Relaxed structures: AuAl with Pd on 1 of 12 Au sites and Ga on 1 of 12 Al sites

The cell and atoms relaxed within their starting symmetry. The learned potential PET-MAD chose the sites of any additives.

The crystal (Al11Au11GaPd), relaxed in r2SCAN:
24
Lattice="7.076 -0.0167 0.1362 -1.7788 7.0054 -0.0637 -1.9034 -3.9941 8.2673" pbc="T T T"
Au -1.286 5.633 0.078
Al 1.249 6.012 0.976
Au 3.096 4.24 1.243
Al 1.308 2.326 1.364
Ga 5.707 3.278 1.421
Au 3.92 1.404 1.642
Al 5.793 -0.341 1.851
Au 1.233 0.073 2.603
Au 0.431 4.303 2.929
Al 2.966 4.693 3.781
Al 0.316 2.016 4.139
Au 4.835 2.918 4.059
Al 3.07 0.98 4.2
Au -1.46 0.111 4.29
Al 0.417 -1.655 4.564
Au 2.972 -1.288 5.481
Au 2.157 2.939 5.707
Al -2.401 3.373 6.468
Au -0.539 1.579 6.692
Al -2.26 -0.389 6.905
Al 2.025 0.68 6.955
Au 0.267 -1.261 7.134
Al 2.197 -3.029 7.386
Pd 4.711 -2.659 8.21
